Relaxed crystal structures

AgZn2AlSe3S (Cm), relaxed in r2SCAN+rVV10:
{"group": "Cm", "cell": {"a": 8.106, "b": 8.065, "c": 6.79, "beta": 125.87}, "sites": [["Zn", "4b", 0, 0.2438, 0], ["Ag", "2a", 0.4709, 0, 0.4792], ["Al", "2a", -0.0006, 0, 0.4887], ["Se", "2a", 0.6359, 0, 0.2411], ["Se", "4b", 0.1277, 0.2351, 0.7511], ["S", "2a", 0.092, 0, 0.2323]]}

AgZnBeAlTe4 (I-4), relaxed in r2SCAN+rVV10:
{"group": "I-4", "cell": {"a": 6.071, "c": 11.976}, "sites": [["Ag", "2a", 0, 0, 0], ["Al", "2b", 0, 0, 0.5], ["Be", "2c", 0, 0.5, 0.25], ["Zn", "2d", 0, 0.5, 0.75], ["Te", "8g", 0.2453, 0.2722, 0.1335]]}

AgBe2AlTe4 (I-42m), relaxed in r2SCAN+rVV10:
{"group": "I-42m", "cell": {"a": 5.925, "c": 11.93}, "sites": [["Ag", "2a", 0, 0, 0], ["Al", "2b", 0, 0, 0.5], ["Be", "4d", 0, 0.5, 0.25], ["Te", "8i", 0.2579, 0.2579, 0.1386]]}

Ag2ZnBe3Al2Te8 (P-4), relaxed in r2SCAN+rVV10:
{"group": "P-4", "cell": {"a": 5.999, "c": 11.957}, "sites": [["Zn", "1a", 0, 0, 0], ["Be", "1c", 0.5, 0.5, 0], ["Be", "1b", 0, 0, 0.5], ["Be", "1d", 0.5, 0.5, 0.5], ["Ag", "2g", 0, 0.5, 0.2541], ["Al", "2g", 0, 0.5, 0.7464], ["Te", "4h", 0.2708, 0.2541, 0.1182], ["Te", "4h", 0.2571, 0.7597, 0.3902]]}

AgZnBeAlTe4 (P222), relaxed in r2SCAN+rVV10:
{"group": "P222", "cell": {"a": 6.137, "b": 5.978, "c": 6.024}, "sites": [["Ag", "1a", 0, 0, 0], ["Al", "1e", 0.5, 0.5, 0], ["Be", "1f", 0.5, 0, 0.5], ["Zn", "1g", 0, 0.5, 0.5], ["Te", "4u", 0.266, 0.2434, 0.2659]]}

AgZn2AlTe4 (P-42m), relaxed in r2SCAN+rVV10:
{"group": "P-42m", "cell": {"a": 6.185, "c": 6.099}, "sites": [["Ag", "1a", 0, 0, 0], ["Al", "1d", 0.5, 0.5, 0], ["Zn", "2f", 0.5, 0, 0.5], ["Te", "4n", 0.2558, 0.2558, 0.2548]]}

AgZnBeAlTe4 (Pc), relaxed in r2SCAN+rVV10:
{"group": "Pn", "cell": {"a": 8.528, "b": 7.352, "c": 7.038, "beta": 89.83}, "sites": [["Ag", "2a", 0, 0.8401, 0], ["Al", "2a", 0.0021, 0.177, 0.4907], ["Zn", "2a", 0.252, 0.3415, -0.0085], ["Be", "2a", 0.7504, 0.3329, -0.0095], ["Te", "2a", 0.013, 0.8332, 0.3888], ["Te", "2a", 0.9895, 0.192, 0.8643], ["Te", "2a", 0.2461, 0.3562, 0.3673], ["Te", "2a", 0.757, 0.3313, 0.3402]]}

AgBe2AlTe4 (Pmn21), relaxed in r2SCAN+rVV10:
{"group": "Pmn2_1", "cell": {"a": 8.328, "b": 7.256, "c": 6.915}, "sites": [["Ag", "2a", 0, 0.8407, 0.003], ["Al", "2a", 0, 0.1771, 0.4926], ["Be", "4b", 0.2506, 0.3406, -0.0078], ["Te", "2a", 0, 0.8263, 0.3967], ["Te", "2a", 0, 0.1983, 0.8731], ["Te", "4b", 0.2453, 0.3523, 0.3485]]}

Ag2MgBe3Al2Te8 (P1), relaxed in r2SCAN+rVV10:
{"group": "P1", "cell": {"a": 8.549, "b": 7.327, "c": 7.013, "alpha": 90, "beta": 90, "gamma": 90.2}, "sites": [["Ag", "1a", 0, 0.841, 0.003], ["Ag", "1a", 0.5212, 0.1619, 0.4926], ["Al", "1a", 0.0033, 0.1824, 0.4906], ["Al", "1a", 0.5228, 0.8289, 0.9882], ["Mg", "1a", 0.2637, 0.3488, 0.9909], ["Be", "1a", 0.7617, 0.3459, 0.9867], ["Be", "1a", 0.762, 0.6647, 0.4864], ["Be", "1a", 0.2608, 0.6769, 0.4921], ["Te", "1a", 0.0094, 0.8329, 0.3918], ["Te", "1a", 0.5346, 0.1704, 0.8857], ["Te", "1a", 0.99, 0.1933, 0.8633], ["Te", "1a", 0.514, 0.8047, 0.3649], ["Te", "1a", 0.2558, 0.3578, 0.3854], ["Te", "1a", 0.768, 0.36, 0.3403], ["Te", "1a", 0.7561, 0.6481, 0.8407], ["Te", "1a", 0.2681, 0.6961, 0.8403]]}

Ag2ZnBe3Al2Te8 (P1), relaxed in r2SCAN+rVV10:
{"group": "P1", "cell": {"a": 8.432, "b": 7.304, "c": 6.974, "alpha": 90.05, "beta": 89.97, "gamma": 90.14}, "sites": [["Ag", "1a", 0, 0.841, 0.003], ["Ag", "1a", 0.5157, 0.1599, 0.4972], ["Al", "1a", 0.0039, 0.1799, 0.4909], ["Al", "1a", 0.5143, 0.8262, 0.9899], ["Zn", "1a", 0.2596, 0.3459, 0.9929], ["Be", "1a", 0.7581, 0.3437, 0.9888], ["Be", "1a", 0.7589, 0.6623, 0.4883], ["Be", "1a", 0.2577, 0.6693, 0.4914], ["Te", "1a", 0.0072, 0.8302, 0.3933], ["Te", "1a", 0.5216, 0.1714, 0.8899], ["Te", "1a", 0.9956, 0.1944, 0.8672], ["Te", "1a", 0.5097, 0.8034, 0.3679], ["Te", "1a", 0.2548, 0.355, 0.3706], ["Te", "1a", 0.7648, 0.3572, 0.3428], ["Te", "1a", 0.7524, 0.6471, 0.8431], ["Te", "1a", 0.2626, 0.6751, 0.8434]]}

Ag2ZnBe3Al2Te8 (P-4), relaxed in r2SCAN+rVV10:
{"group": "P-4", "cell": {"a": 6.026, "c": 11.787}, "sites": [["Zn", "1a", 0, 0, 0], ["Al", "1c", 0.5, 0.5, 0], ["Al", "1b", 0, 0, 0.5], ["Be", "1d", 0.5, 0.5, 0.5], ["Be", "2g", 0, 0.5, 0.2548], ["Ag", "2g", 0, 0.5, 0.7462], ["Te", "4h", 0.2286, 0.2713, 0.1299], ["Te", "4h", 0.7599, 0.2811, 0.3792]]}
